Relaxed surfaces of Ba3PbO (P63/mmc)

Miller indices refer to the conventional cell with roughly a = 7.7 Å, c = 6.8 Å. A slab's termination, or an adsorbate's site, needn't be the most stable one. Unless it was free, the lattice is the bulk crystal's, which may come from another functional.

A (10-11) slab (18 Ba, 6 O and 6 Pb atoms), relaxed in r2SCAN with the first 13 atoms held:
30
Lattice="7.7434 0 0 3.8717 9.3084 0 0 0 29.7525" pbc="T T F"
Ba 5.761 7.403 12.551
Ba 9.725 7.403 12.551
O 0 0 12.957
Ba 1.89 1.905 13.363
Ba 5.854 1.905 13.363
Ba 7.743 4.93 14.932
Pb 3.872 4.968 14.895
O 7.743 2.239 15.282
Ba 3.872 8.856 15.633
Pb 7.743 8.817 15.67
Ba 1.89 2.572 17.202
Ba 5.854 2.572 17.202
O 7.743 4.477 17.608
Ba 3.872 2.507 7.613
O 3.863 4.711 8.48
Ba 5.721 6.426 8.795
Ba 9.747 6.423 8.792
Ba 7.74 0.604 10.23
Pb 3.868 0.281 10.317
O 3.864 7.037 10.497
Ba 3.863 4.223 11.056
Pb 7.732 4.354 11.054
Ba 5.841 6.436 17.858
Ba 9.467 6.477 18.358
Pb 7.723 0.182 19.335
Ba 3.892 0.146 20.037
Pb 3.857 3.993 19.987
O 7.226 6.838 20.026
Ba 7.684 3.922 20.324
Ba 5.101 6.926 21.432

A (10-11) slab (18 Ba, 6 O and 6 Pb atoms), relaxed in r2SCAN with the first 13 atoms held:
30
Lattice="7.7434 0 0 3.8717 9.3084 0 0 0 29.3464" pbc="T T F"
O 0 0 12.145
Ba 1.89 1.905 12.551
Ba 5.854 1.905 12.551
Ba 7.743 4.93 14.12
Pb 3.872 4.968 14.083
O 7.743 2.239 14.47
Ba 3.872 8.856 14.821
Pb 7.743 8.817 14.858
Ba 1.89 2.572 16.39
Ba 5.854 2.572 16.39
O 7.743 4.477 16.796
Ba 5.854 6.382 17.202
Ba 9.633 6.382 17.202
Ba 5.87 6.951 8.094
Ba 9.617 6.951 8.094
Ba 7.743 1.085 9.267
O 3.872 6.815 9.54
Pb 3.872 0.343 9.556
Ba 3.872 4.166 9.983
Pb 7.743 4.542 10.151
Ba 5.702 7.428 11.795
Ba 9.784 7.428 11.795
Pb 7.743 0.138 18.58
Pb 3.872 4.378 19.31
O 7.743 6.396 19.312
Ba 7.743 3.864 19.515
Ba 3.872 0.915 19.647
Ba 5.868 7.238 20.888
Ba 9.619 7.238 20.888
O 7.743 8.617 21.4
